Relaxed crystal structures

Ba4Sc3TcO12 (Im-3m), relaxed in r2SCAN:
{"group": "Im-3m", "cell": {"a": 8.244}, "sites": [["Ba", "8c", 0.25, 0.25, 0.25], ["Sc", "6b", 0, 0.5, 0.5], ["Tc", "2a", 0, 0, 0], ["O", "12d", 0.25, 0, 0.5], ["O", "12e", 0.2283, 0, 0]]}

Ba4In3TcO12 (Im-3m), relaxed in r2SCAN:
{"group": "Im-3m", "cell": {"a": 8.369}, "sites": [["Ba", "8c", 0.25, 0.25, 0.25], ["In", "6b", 0, 0.5, 0.5], ["Tc", "2a", 0, 0, 0], ["O", "12d", 0.25, 0, 0.5], ["O", "12e", 0.2239, 0, 0]]}

Ba4Ga3TcO12 (Im-3m), relaxed in r2SCAN:
{"group": "Im-3m", "cell": {"a": 8.003}, "sites": [["Ba", "8c", 0.25, 0.25, 0.25], ["Ga", "6b", 0, 0.5, 0.5], ["Tc", "2a", 0, 0, 0], ["O", "12d", 0.25, 0, 0.5], ["O", "12e", 0.2342, 0, 0]]}

Ba4Sc3NpO12 (Im-3m), relaxed in r2SCAN:
{"group": "Im-3m", "cell": {"a": 8.387}, "sites": [["Ba", "8c", 0.25, 0.25, 0.25], ["Sc", "6b", 0, 0.5, 0.5], ["Np", "2a", 0, 0, 0], ["O", "12d", 0.25, 0, 0.5], ["O", "12e", 0.2434, 0, 0]]}

Ba4Sc3NpO12 (Im-3m), no spin, relaxed in r2SCAN:
{"group": "Im-3m", "cell": {"a": 8.377}, "sites": [["Ba", "8c", 0.25, 0.25, 0.25], ["Sc", "6b", 0, 0.5, 0.5], ["Np", "2a", 0, 0, 0], ["O", "12d", 0.25, 0, 0.5], ["O", "12e", 0.239, 0, 0]]}

Ba4Sc3TcO12 (R-3m), relaxed in r2SCAN:
{"group": "R-3m", "cell": {"a": 5.837, "c": 28.669}, "sites": [["Ba", "6c", 0, 0, 0.1285], ["Ba", "6c", 0, 0, 0.3799], ["Tc", "3a", 0, 0, 0], ["Sc", "3b", 0, 0, 0.5], ["Sc", "6c", 0, 0, 0.2469], ["O", "18h", 0.8464, 0.1536, 0.0373], ["O", "18h", 0.4995, 0.5005, 0.1224]]}

Ba4Sc3TcO12 (P4/mmm), relaxed in r2SCAN:
{"group": "P4/mmm", "cell": {"a": 5.832, "c": 8.249}, "sites": [["Ba", "4i", 0, 0.5, 0.2678], ["Tc", "1a", 0, 0, 0], ["Sc", "1c", 0.5, 0.5, 0], ["Sc", "1b", 0, 0, 0.5], ["Sc", "1d", 0.5, 0.5, 0.5], ["O", "4j", 0.2295, 0.2295, 0], ["O", "4k", 0.2472, 0.2472, 0.5], ["O", "2g", 0, 0, 0.2283], ["O", "2h", 0.5, 0.5, 0.2411]]}

Ba4Sc3TcO12 (Cmmm), relaxed in r2SCAN:
{"group": "Cmmm", "cell": {"a": 11.692, "b": 8.233, "c": 5.847}, "sites": [["Ba", "4e", 0.25, 0.25, 0], ["Ba", "4j", 0, 0.2608, 0.5], ["Tc", "2a", 0, 0, 0], ["Sc", "2b", 0.5, 0, 0], ["Sc", "4h", 0.2585, 0, 0.5], ["O", "8o", 0.113, 0, 0.2283], ["O", "8o", 0.3749, 0, 0.2464], ["O", "4i", 0, 0.2299, 0], ["O", "4f", 0.25, 0.25, 0.5]]}
